Relaxed structures from a DFT study of Mn on Ru's site at the coherent twin boundary on (111) in Ru (Fm-3m)

They can include metastable forms and reference structures, such as a clean host or a free molecule. Learned potentials proposed many of the starting structures, and made any amorphous part.

A guest at one site (MnRu191, net moment 2.1 μB), relaxed in r2SCAN:
192
Lattice="8.0305 -4.6364 0 0 9.2729 0 0 0 34.8831" pbc="T T T"
Ru 4.012 -2.315 0.04
Ru 6.697 -2.317 0.04
Ru 0.009 0.005 0.048
Ru 2.677 -0.008 0.03
Ru 5.345 0.005 0.048
Ru 1.331 2.322 0.03
Ru 4.022 2.322 0.03
Ru 6.687 2.319 0.04
Ru 0.001 4.632 0.04
Ru 2.677 4.626 0.048
Ru 5.352 4.632 0.04
Ru 1.342 6.958 0.04
Ru 5.354 -3.091 2.231
Ru 8.014 -3.091 2.232
Ru 4.023 -0.787 2.232
Ru 6.691 -0.772 2.233
Mn 2.677 1.545 2.23
Ru 5.37 1.546 2.232
Ru 1.33 3.878 2.232
Ru 4.023 3.878 2.232
Ru 6.693 3.864 2.233
Ru 0 6.182 2.231
Ru 2.677 6.181 2.233
Ru 1.33 8.486 2.232
Ru 6.697 -3.865 4.4
Ru 2.677 -1.536 4.387
Ru 5.353 -1.54 4.4
Ru 1.334 0.77 4.409
Ru 4.019 0.77 4.409
Ru 6.687 0.771 4.4
Ru 0.008 3.086 4.387
Ru 2.677 3.096 4.409
Ru 5.345 3.086 4.387
Ru 1.342 5.406 4.4
Ru 4.011 5.406 4.4
Ru 0.001 7.732 4.4
Ru 6.687 -2.319 6.627
Ru 0.003 0.002 6.615
Ru 2.677 0.004 6.624
Ru 5.35 0.002 6.615
Ru 8.028 0.005 6.627
Ru 1.342 2.316 6.624
Ru 4.012 2.316 6.624
Ru 6.698 2.318 6.627
Ru 2.677 4.632 6.615
Ru 5.356 4.642 6.627
Ru 1.335 6.95 6.627
Ru 4.019 6.95 6.627
Ru 5.354 -3.091 8.758
Ru 1.339 -0.773 8.762
Ru 4.015 -0.773 8.762
Ru 6.692 -0.773 8.762
Ru 0 1.546 8.762
Ru 2.677 1.545 8.762
Ru 5.353 1.546 8.762
Ru 1.338 3.863 8.762
Ru 4.015 3.863 8.762
Ru 6.693 3.864 8.762
Ru 0 6.182 8.758
Ru 2.677 6.181 8.762
Ru 4.014 -2.317 10.9
Ru 6.694 -2.318 10.9
Ru -0.001 0 10.897
Ru 2.677 -0.002 10.9
Ru 5.354 0 10.897
Ru 1.337 2.319 10.9
Ru 4.017 2.319 10.9
Ru 6.69 2.319 10.9
Ru 0 4.635 10.9
Ru 2.677 4.637 10.897
Ru 5.353 4.635 10.9
Ru 1.34 6.956 10.9
Ru 6.692 -3.863 13.125
Ru 2.677 -1.545 13.124
Ru 5.354 -1.546 13.125
Ru 1.339 0.773 13.126
Ru 4.015 0.773 13.126
Ru 6.693 0.773 13.125
Ru 0 3.091 13.124
Ru 2.677 3.09 13.126
Ru 5.353 3.091 13.124
Ru 1.338 5.409 13.125
Ru 4.016 5.409 13.125
Ru 0 7.727 13.125
Ru 5.354 -3.091 15.29
Ru 1.338 -0.773 15.291
Ru 4.016 -0.773 15.291
Ru 6.692 -0.773 15.292
Ru 0 1.545 15.291
Ru 2.677 1.545 15.29
Ru 5.354 1.545 15.291
Ru 1.339 3.864 15.291
Ru 4.015 3.864 15.291
Ru 6.692 3.864 15.292
Ru 0 6.182 15.29
Ru 2.677 6.182 15.292
Ru 4.015 -2.318 17.482
Ru 6.692 -2.318 17.482
Ru 0 0 17.482
Ru 2.677 0 17.482
Ru 5.354 0 17.482
Ru 1.338 2.318 17.482
Ru 4.015 2.318 17.482
Ru 6.692 2.318 17.482
Ru 0 4.636 17.482
Ru 2.677 4.637 17.482
Ru 5.354 4.636 17.482
Ru 1.338 6.955 17.482
Ru 6.692 -3.864 19.673
Ru 2.677 -1.546 19.673
Ru 5.354 -1.545 19.673
Ru 1.338 0.773 19.673
Ru 4.015 0.773 19.673
Ru 6.692 0.773 19.673
Ru 0 3.091 19.673
Ru 2.677 3.091 19.673
Ru 5.354 3.091 19.673
Ru 1.339 5.409 19.673
Ru 4.015 5.409 19.673
Ru 0 7.727 19.673
Ru 5.354 -3.091 21.84
Ru 1.339 -0.773 21.84
Ru 4.015 -0.773 21.84
Ru 6.692 -0.773 21.839
Ru 0 1.546 21.84
Ru 2.677 1.545 21.84
Ru 5.354 1.546 21.84
Ru 1.338 3.864 21.84
Ru 4.015 3.864 21.84
Ru 6.692 3.864 21.839
Ru 0 6.182 21.84
Ru 2.677 6.182 21.839
Ru 4.016 -2.318 24.065
Ru 6.692 -2.318 24.065
Ru 0 0 24.065
Ru 2.677 0 24.066
Ru 5.353 0 24.065
Ru 1.339 2.318 24.066
Ru 4.015 2.318 24.066
Ru 6.692 2.318 24.065
Ru 0 4.637 24.065
Ru 2.677 4.636 24.065
Ru 5.354 4.637 24.065
Ru 1.338 6.954 24.065
Ru 6.692 -3.864 26.203
Ru 2.677 -1.546 26.204
Ru 5.354 -1.545 26.203
Ru 1.338 0.773 26.204
Ru 4.016 0.773 26.204
Ru 6.692 0.773 26.203
Ru 0 3.091 26.204
Ru 2.677 3.091 26.204
Ru 5.354 3.091 26.204
Ru 1.339 5.409 26.203
Ru 4.015 5.409 26.203
Ru 0 7.728 26.203
Ru 4.015 -2.318 28.34
Ru 6.693 -2.318 28.34
Ru 0 0 28.342
Ru 2.677 -0.001 28.34
Ru 5.353 0 28.342
Ru 1.338 2.318 28.34
Ru 4.016 2.318 28.34
Ru 6.691 2.318 28.34
Ru 0 4.636 28.34
Ru 2.677 4.636 28.342
Ru 5.353 4.636 28.34
Ru 1.339 6.955 28.34
Ru 5.354 -3.091 30.572
Ru 1.337 -0.773 30.566
Ru 4.016 -0.773 30.566
Ru 6.692 -0.773 30.566
Ru -0.001 1.545 30.566
Ru 2.677 1.545 30.565
Ru 5.354 1.545 30.566
Ru 1.339 3.865 30.566
Ru 4.015 3.865 30.566
Ru 6.692 3.864 30.566
Ru 0 6.182 30.572
Ru 2.677 6.182 30.566
Ru 2.677 -1.541 32.741
Ru 5.356 -1.549 32.731
Ru 1.342 0.775 32.733
Ru 4.012 0.775 32.733
Ru 6.696 0.772 32.731
Ru 0.004 3.089 32.741
Ru 2.677 3.087 32.733
Ru 5.35 3.089 32.741
Ru 8.028 3.088 32.731
Ru 1.337 5.413 32.731
Ru 4.017 5.413 32.731
Ru 6.688 5.409 32.731

A guest at one site (MnRu191, net moment 2.3 μB), relaxed in r2SCAN:
192
Lattice="8.0305 -4.6364 0 0 9.2729 0 0 0 34.8831" pbc="T T T"
Ru 4.015 -2.317 0.04
Ru 6.693 -2.318 0.04
Ru 0 0 0.042
Ru 2.677 0 0.039
Ru 5.354 0 0.042
Ru 1.338 2.318 0.039
Ru 4.016 2.318 0.039
Ru 6.691 2.318 0.04
Ru 0.001 4.635 0.04
Ru 2.677 4.636 0.042
Ru 5.353 4.635 0.04
Ru 1.339 6.956 0.04
Ru 5.354 -3.091 2.238
Ru 8.028 -3.091 2.23
Ru 4.016 -0.775 2.23
Ru 6.689 -0.771 2.229
Ru 2.677 1.545 2.228
Ru 5.356 1.545 2.23
Ru 1.337 3.866 2.23
Ru 4.016 3.866 2.23
Ru 6.696 3.866 2.229
Ru 0 6.182 2.238
Ru 2.677 6.178 2.229
Ru 1.337 8.498 2.23
Ru 2.677 -1.538 4.412
Ru 5.357 -1.549 4.395
Ru 1.343 0.775 4.395
Ru 4.011 0.775 4.395
Ru 6.697 0.772 4.395
Ru 0.006 3.087 4.412
Ru 2.677 3.086 4.395
Ru 5.347 3.087 4.412
Ru 8.027 3.087 4.395
Ru 1.337 5.414 4.395
Ru 4.017 5.414 4.395
Ru 6.687 5.408 4.395
Ru 4.011 -2.316 6.628
Ru 6.696 -2.316 6.628
Ru 0.005 0.003 6.628
Ru 2.677 -0.018 6.591
Ru 5.348 0.003 6.628
Ru 1.323 2.327 6.591
Ru 4.031 2.327 6.591
Ru 6.688 2.32 6.628
Ru 0 4.632 6.628
Ru 2.677 4.63 6.628
Ru 5.353 4.632 6.628
Ru 1.342 6.957 6.628
Ru 5.354 -3.091 8.762
Ru 1.34 -0.763 8.762
Ru 4.014 -0.763 8.762
Ru 6.692 -0.772 8.762
Ru 0.009 1.542 8.762
Mn 2.677 1.545 8.762
Ru 5.344 1.542 8.762
Ru 1.346 3.857 8.762
Ru 4.008 3.857 8.762
Ru 6.693 3.864 8.762
Ru 0 6.182 8.762
Ru 2.677 6.181 8.762
Ru 4.011 -2.316 10.895
Ru 6.696 -2.316 10.895
Ru 0.005 0.003 10.895
Ru 2.677 -0.018 10.932
Ru 5.348 0.003 10.895
Ru 1.323 2.327 10.932
Ru 4.031 2.327 10.932
Ru 6.688 2.32 10.895
Ru 0 4.632 10.895
Ru 2.677 4.63 10.895
Ru 5.353 4.632 10.895
Ru 1.342 6.957 10.895
Ru 2.677 -1.538 13.111
Ru 5.357 -1.549 13.129
Ru 1.343 0.775 13.128
Ru 4.011 0.775 13.128
Ru 6.697 0.772 13.129
Ru 0.006 3.087 13.111
Ru 2.677 3.086 13.128
Ru 5.347 3.087 13.111
Ru 8.027 3.087 13.129
Ru 1.337 5.414 13.129
Ru 4.017 5.414 13.129
Ru 6.687 5.408 13.129
Ru 5.354 -3.091 15.285
Ru 8.028 -3.091 15.294
Ru 4.016 -0.775 15.294
Ru 6.689 -0.771 15.294
Ru 2.677 1.545 15.295
Ru 5.356 1.545 15.294
Ru 1.337 3.866 15.294
Ru 4.016 3.866 15.294
Ru 6.696 3.866 15.294
Ru 0 6.182 15.285
Ru 2.677 6.178 15.294
Ru 1.337 8.498 15.294
Ru 4.015 -2.317 17.483
Ru 6.693 -2.318 17.483
Ru 0 0 17.481
Ru 2.677 0 17.484
Ru 5.354 0 17.481
Ru 1.338 2.318 17.484
Ru 4.016 2.318 17.484
Ru 6.691 2.318 17.483
Ru 0.001 4.635 17.483
Ru 2.677 4.636 17.481
Ru 5.353 4.635 17.483
Ru 1.339 6.956 17.483
Ru 6.692 -3.864 19.675
Ru 2.677 -1.546 19.673
Ru 5.354 -1.546 19.675
Ru 1.338 0.773 19.672
Ru 4.016 0.773 19.672
Ru 6.692 0.773 19.675
Ru -0.001 3.091 19.673
Ru 2.677 3.091 19.672
Ru 5.354 3.091 19.673
Ru 1.338 5.409 19.675
Ru 4.015 5.409 19.675
Ru 0 7.727 19.675
Ru 5.354 -3.091 21.839
Ru 1.339 -0.773 21.84
Ru 4.015 -0.773 21.84
Ru 6.692 -0.773 21.839
Ru 0 1.546 21.84
Ru 2.677 1.545 21.843
Ru 5.353 1.546 21.84
Ru 1.338 3.863 21.84
Ru 4.015 3.863 21.84
Ru 6.693 3.864 21.839
Ru 0 6.182 21.839
Ru 2.677 6.181 21.839
Ru 4.016 -2.318 24.066
Ru 6.692 -2.319 24.066
Ru 0 0 24.066
Ru 2.677 0.001 24.065
Ru 5.354 0 24.066
Ru 1.339 2.318 24.065
Ru 4.015 2.318 24.065
Ru 6.692 2.318 24.066
Ru 0 4.637 24.066
Ru 2.677 4.637 24.066
Ru 5.354 4.637 24.066
Ru 1.338 6.955 24.066
Ru 6.692 -3.864 26.203
Ru 2.677 -1.546 26.203
Ru 5.354 -1.545 26.203
Ru 1.338 0.773 26.203
Ru 4.015 0.773 26.203
Ru 6.692 0.773 26.203
Ru 0 3.091 26.203
Ru 2.677 3.091 26.203
Ru 5.354 3.091 26.203
Ru 1.339 5.409 26.203
Ru 4.015 5.409 26.203
Ru 0 7.728 26.203
Ru 4.016 -2.318 28.341
Ru 6.692 -2.319 28.341
Ru 0 0 28.341
Ru 2.677 0.001 28.341
Ru 5.354 0 28.341
Ru 1.339 2.318 28.341
Ru 4.015 2.318 28.341
Ru 6.692 2.318 28.341
Ru 0 4.637 28.341
Ru 2.677 4.637 28.341
Ru 5.354 4.637 28.341
Ru 1.338 6.955 28.341
Ru 5.354 -3.091 30.567
Ru 1.339 -0.773 30.567
Ru 4.015 -0.773 30.567
Ru 6.692 -0.773 30.567
Ru 0 1.546 30.567
Ru 2.677 1.545 30.563
Ru 5.353 1.546 30.567
Ru 1.338 3.863 30.567
Ru 4.015 3.863 30.567
Ru 6.693 3.864 30.567
Ru 0 6.182 30.567
Ru 2.677 6.181 30.567
Ru 6.692 -3.864 32.732
Ru 2.677 -1.546 32.733
Ru 5.354 -1.546 32.732
Ru 1.338 0.773 32.734
Ru 4.016 0.773 32.734
Ru 6.692 0.773 32.732
Ru -0.001 3.091 32.733
Ru 2.677 3.091 32.734
Ru 5.354 3.091 32.733
Ru 1.338 5.409 32.732
Ru 4.015 5.409 32.732
Ru 0 7.727 32.732

A guest at one site (MnRu191, net moment 2 μB), relaxed in r2SCAN:
192
Lattice="8.0305 -4.6364 0 0 9.2729 0 0 0 34.8831" pbc="T T T"
Ru 4.015 -2.318 0.041
Ru 6.693 -2.317 0.04
Ru 0 0 0.04
Ru 2.678 -0.002 0.04
Ru 5.354 0 0.047
Ru 1.338 2.32 0.04
Ru 4.016 2.319 0.041
Ru 6.69 2.318 0.04
Ru 0 4.636 0.041
Ru 2.677 4.636 0.047
Ru 5.353 4.635 0.04
Ru 1.34 6.955 0.04
Ru 5.356 -3.092 2.239
Ru 1.336 -0.771 2.232
Ru 4.018 -0.773 2.23
Ru 6.691 -0.77 2.23
Ru 0 1.542 2.232
Ru 2.675 1.544 2.239
Ru 5.352 1.543 2.23
Ru 1.34 3.866 2.23
Ru 4.013 3.863 2.23
Ru 6.695 3.865 2.232
Ru 0 6.184 2.239
Ru 2.678 6.18 2.23
Ru 6.686 -3.86 4.392
Ru 5.355 -1.551 4.397
Ru 2.667 -1.54 4.407
Ru 1.345 0.776 4.392
Ru 4.01 0.774 4.397
Ru 6.696 0.777 4.397
Ru 0 3.08 4.407
Ru 2.676 3.085 4.397
Ru 5.363 3.096 4.407
Ru 1.334 5.413 4.397
Ru 4.021 5.411 4.397
Ru 0 7.72 4.392
Ru 4.013 -2.317 6.627
Ru 6.686 -2.298 6.622
Mn 0 0 6.599
Ru 2.698 -0.005 6.622
Ru 5.354 0 6.626
Ru 1.345 2.339 6.622
Ru 4.017 2.319 6.627
Ru 6.678 2.303 6.622
Ru 0 4.634 6.627
Ru 2.677 4.636 6.626
Ru 5.333 4.632 6.622
Ru 1.353 6.939 6.622
Ru 5.359 -3.094 8.756
Ru 1.33 -0.768 8.76
Ru 4.016 -0.773 8.765
Ru 6.692 -0.772 8.765
Ru 0 1.536 8.76
Ru 2.671 1.542 8.756
Ru 5.353 1.545 8.765
Ru 1.338 3.864 8.765
Ru 4.015 3.863 8.765
Ru 6.701 3.869 8.76
Ru 0 6.188 8.756
Ru 2.677 6.182 8.765
Ru 4.014 -2.318 10.891
Ru 6.7 -2.312 10.905
Ru 0 0 10.896
Ru 2.678 -0.01 10.905
Ru 5.354 0 10.9
Ru 1.33 2.324 10.905
Ru 4.016 2.319 10.891
Ru 6.683 2.322 10.905
Ru 0 4.635 10.891
Ru 2.677 4.636 10.9
Ru 5.352 4.626 10.905
Ru 1.348 6.959 10.905
Ru 6.69 -3.862 13.127
Ru 2.675 -1.544 13.122
Ru 5.356 -1.548 13.124
Ru 1.341 0.774 13.127
Ru 4.012 0.772 13.124
Ru 6.693 0.776 13.124
Ru 0 3.089 13.122
Ru 2.675 3.088 13.124
Ru 5.355 3.092 13.122
Ru 1.337 5.412 13.124
Ru 4.018 5.409 13.124
Ru 0 7.724 13.127
Ru 5.353 -3.091 15.291
Ru 1.339 -0.773 15.291
Ru 4.015 -0.772 15.293
Ru 6.692 -0.773 15.293
Ru 0 1.546 15.291
Ru 2.678 1.546 15.291
Ru 5.354 1.545 15.293
Ru 1.339 3.863 15.293
Ru 4.015 3.864 15.293
Ru 6.692 3.864 15.291
Ru 0 6.181 15.291
Ru 2.676 6.182 15.293
Ru 4.016 -2.318 17.483
Ru 6.692 -2.318 17.482
Ru 0 0 17.482
Ru 2.677 0 17.482
Ru 5.354 0 17.481
Ru 1.339 2.318 17.482
Ru 4.015 2.318 17.483
Ru 6.692 2.318 17.482
Ru 0 4.637 17.483
Ru 2.677 4.636 17.481
Ru 5.353 4.637 17.482
Ru 1.338 6.954 17.482
Ru 6.692 -3.864 19.673
Ru 2.677 -1.545 19.674
Ru 5.354 -1.546 19.674
Ru 1.338 0.773 19.673
Ru 4.015 0.773 19.674
Ru 6.692 0.773 19.674
Ru 0 3.091 19.674
Ru 2.677 3.091 19.674
Ru 5.354 3.091 19.674
Ru 1.338 5.409 19.674
Ru 4.016 5.409 19.674
Ru 0 7.728 19.673
Ru 5.354 -3.091 21.839
Ru 1.339 -0.773 21.84
Ru 4.015 -0.773 21.839
Ru 6.692 -0.773 21.839
Ru 0 1.546 21.84
Ru 2.677 1.545 21.839
Ru 5.354 1.546 21.839
Ru 1.338 3.864 21.839
Ru 4.015 3.864 21.839
Ru 6.692 3.863 21.84
Ru 0 6.182 21.839
Ru 2.677 6.182 21.839
Ru 4.016 -2.318 24.066
Ru 6.692 -2.319 24.066
Ru 0 0 24.066
Ru 2.677 0 24.066
Ru 5.354 0 24.066
Ru 1.339 2.318 24.066
Ru 4.015 2.318 24.066
Ru 6.693 2.318 24.066
Ru 0 4.637 24.066
Ru 2.677 4.636 24.066
Ru 5.354 4.637 24.066
Ru 1.338 6.955 24.066
Ru 6.692 -3.864 26.203
Ru 2.677 -1.545 26.203
Ru 5.354 -1.545 26.203
Ru 1.338 0.773 26.203
Ru 4.016 0.773 26.203
Ru 6.692 0.773 26.203
Ru 0 3.091 26.203
Ru 2.677 3.091 26.203
Ru 5.354 3.091 26.203
Ru 1.339 5.409 26.203
Ru 4.015 5.409 26.203
Ru 0 7.727 26.203
Ru 4.015 -2.318 28.341
Ru 6.692 -2.318 28.341
Ru 0 0 28.34
Ru 2.677 0 28.341
Ru 5.354 0 28.341
Ru 1.338 2.318 28.341
Ru 4.015 2.318 28.341
Ru 6.692 2.318 28.341
Ru 0 4.636 28.341
Ru 2.677 4.636 28.341
Ru 5.354 4.637 28.341
Ru 1.338 6.955 28.341
Ru 5.353 -3.091 30.568
Ru 1.339 -0.773 30.567
Ru 4.015 -0.773 30.567
Ru 6.692 -0.773 30.567
Ru 0 1.546 30.567
Ru 2.678 1.546 30.568
Ru 5.354 1.545 30.567
Ru 1.339 3.864 30.567
Ru 4.015 3.864 30.567
Ru 6.692 3.864 30.567
Ru 0 6.181 30.568
Ru 2.677 6.182 30.567
Ru 6.692 -3.863 32.732
Ru 2.676 -1.545 32.734
Ru 5.354 -1.546 32.733
Ru 1.339 0.773 32.732
Ru 4.014 0.773 32.733
Ru 6.693 0.773 32.733
Ru 0 3.09 32.734
Ru 2.677 3.09 32.733
Ru 5.354 3.091 32.734
Ru 1.338 5.41 32.733
Ru 4.016 5.409 32.733
Ru 0 7.727 32.732

A guest at one site (MnRu191, net moment 2.6 μB), relaxed in r2SCAN:
192
Lattice="8.0305 -4.6364 0 0 9.2729 0 0 0 34.8831" pbc="T T T"
Ru 0.004 0.002 0.04
Ru 2.673 0.002 0.04
Ru 5.359 0 0.036
Ru 8.028 0.005 0.036
Ru 1.338 2.314 0.04
Ru 6.689 2.313 0.036
Ru 2.679 4.641 0.036
Ru 5.348 4.636 0.036
Ru 4.018 6.95 0.036
Ru 6.696 -2.32 0.051
Ru 4.011 2.316 0.051
Ru 1.338 6.959 0.051
Ru 5.358 -3.089 2.23
Ru 8.022 -3.086 2.214
Ru 4.004 -0.766 2.244
Ru 6.692 -0.778 2.23
Ru 5.349 1.548 2.23
Ru 2.685 1.55 2.214
Ru 1.338 3.851 2.244
Ru 4.015 3.859 2.23
Ru 6.703 3.87 2.244
Ru 0.004 6.184 2.23
Ru 2.673 6.184 2.23
Ru 1.338 8.49 2.214
Ru 5.355 -1.546 4.398
Ru 8.021 -1.531 4.399
Mn 1.338 0.773 4.41
Ru 4.033 0.774 4.399
Ru 6.692 0.773 4.395
Ru 2.687 3.106 4.399
Ru 5.353 3.09 4.398
Ru 8.023 3.075 4.399
Ru 1.338 5.41 4.398
Ru 4.015 5.409 4.395
Ru 6.675 5.41 4.399
Ru 2.685 7.711 4.399
Ru 4.014 -2.308 6.626
Ru 6.703 -2.325 6.619
Ru 2.693 -0.009 6.639
Ru 5.344 -0.004 6.626
Ru 1.338 2.337 6.639
Ru 4.004 2.312 6.619
Ru 6.694 2.329 6.626
Ru 0.009 4.63 6.626
Ru 2.668 4.63 6.626
Ru 5.364 4.632 6.626
Ru 8.014 4.627 6.639
Ru 1.338 6.967 6.619
Ru 5.353 -3.09 8.763
Ru 1.338 -0.773 8.763
Ru 4.014 -0.772 8.759
Ru 6.691 -0.773 8.763
Ru 0 1.545 8.763
Ru 2.677 1.545 8.763
Ru 5.354 1.547 8.763
Ru 1.338 3.862 8.759
Ru 4.017 3.863 8.763
Ru 6.694 3.865 8.759
Ru 0.001 6.181 8.763
Ru 2.676 6.181 8.763
Ru 6.693 -2.319 10.895
Ru 0.001 0.001 10.904
Ru 2.676 0.001 10.904
Ru 5.355 0.003 10.898
Ru 8.027 -0.001 10.898
Ru 1.338 2.317 10.904
Ru 4.014 2.318 10.895
Ru 6.694 2.316 10.898
Ru 2.68 4.636 10.898
Ru 5.353 4.64 10.898
Ru 1.338 6.956 10.895
Ru 4.013 6.952 10.898
Ru 2.678 -1.545 13.126
Ru 5.352 -1.545 13.127
Ru 1.338 0.773 13.125
Ru 4.016 0.772 13.126
Ru 6.692 0.773 13.124
Ru 0.001 3.092 13.126
Ru 2.676 3.092 13.126
Ru 5.355 3.092 13.127
Ru 8.029 3.091 13.126
Ru 1.338 5.408 13.127
Ru 4.015 5.409 13.124
Ru 6.692 5.408 13.126
Ru 5.354 -3.091 15.292
Ru 8.03 -3.09 15.292
Ru 4.016 -0.773 15.289
Ru 6.692 -0.773 15.292
Ru 2.678 1.546 15.292
Ru 5.353 1.546 15.292
Ru 1.338 3.864 15.289
Ru 4.015 3.863 15.292
Ru 6.692 3.864 15.289
Ru 0 6.182 15.292
Ru 2.677 6.182 15.292
Ru 1.338 8.499 15.292
Ru 4.015 -2.318 17.483
Ru 6.692 -2.318 17.482
Ru 0.001 0 17.483
Ru 2.676 0 17.483
Ru 5.354 0 17.483
Ru 1.338 2.318 17.483
Ru 4.015 2.318 17.482
Ru 6.692 2.318 17.483
Ru 0 4.636 17.483
Ru 2.677 4.636 17.483
Ru 5.354 4.637 17.483
Ru 1.338 6.954 17.482
Ru 6.692 -3.864 19.673
Ru 2.677 -1.546 19.673
Ru 5.354 -1.545 19.674
Ru 1.338 0.773 19.673
Ru 4.016 0.772 19.673
Ru 6.692 0.773 19.673
Ru 0 3.091 19.673
Ru 2.677 3.091 19.673
Ru 5.354 3.091 19.674
Ru 1.338 5.409 19.674
Ru 4.015 5.409 19.673
Ru 0 7.727 19.673
Ru 5.354 -3.091 21.839
Ru 1.338 -0.772 21.839
Ru 4.015 -0.773 21.839
Ru 6.692 -0.773 21.839
Ru 0 1.545 21.839
Ru 2.677 1.545 21.839
Ru 5.353 1.546 21.839
Ru 1.338 3.864 21.839
Ru 4.015 3.863 21.839
Ru 6.692 3.864 21.839
Ru 0 6.182 21.839
Ru 2.676 6.182 21.839
Ru 4.015 -2.318 24.066
Ru 6.692 -2.318 24.065
Ru 0 0 24.065
Ru 2.677 0 24.065
Ru 5.354 0 24.066
Ru 1.338 2.318 24.065
Ru 4.016 2.318 24.065
Ru 6.692 2.318 24.066
Ru 0 4.636 24.066
Ru 2.677 4.636 24.066
Ru 5.354 4.637 24.066
Ru 1.338 6.954 24.065
Ru 6.692 -3.863 26.203
Ru 2.677 -1.546 26.203
Ru 5.354 -1.546 26.203
Ru 1.338 0.773 26.202
Ru 4.015 0.773 26.203
Ru 6.692 0.773 26.203
Ru 0 3.091 26.203
Ru 2.677 3.091 26.203
Ru 5.353 3.091 26.203
Ru 1.338 5.41 26.203
Ru 4.015 5.409 26.203
Ru 0 7.727 26.203
Ru 4.015 -2.318 28.34
Ru 6.691 -2.318 28.342
Ru -0.001 0 28.341
Ru 2.678 0 28.341
Ru 5.354 0 28.34
Ru 1.338 2.319 28.341
Ru 4.016 2.319 28.342
Ru 6.692 2.318 28.34
Ru 0 4.636 28.34
Ru 2.677 4.636 28.34
Ru 5.354 4.636 28.34
Ru 1.338 6.954 28.342
Ru 5.354 -3.091 30.566
Ru 1.338 -0.773 30.565
Ru 4.015 -0.772 30.568
Ru 6.692 -0.773 30.566
Ru 0 1.545 30.565
Ru 2.677 1.545 30.565
Ru 5.353 1.545 30.566
Ru 1.338 3.863 30.568
Ru 4.015 3.863 30.566
Ru 6.693 3.864 30.568
Ru 0 6.182 30.566
Ru 2.677 6.182 30.566
Ru 2.678 -1.546 32.731
Ru 5.352 -1.544 32.731
Ru 1.338 0.773 32.73
Ru 4.016 0.772 32.731
Ru 6.692 0.773 32.741
Ru 0.001 3.092 32.731
Ru 2.676 3.092 32.731
Ru 5.356 3.092 32.731
Ru 8.029 3.091 32.731
Ru 1.338 5.407 32.731
Ru 4.015 5.409 32.741
Ru 6.691 5.408 32.731
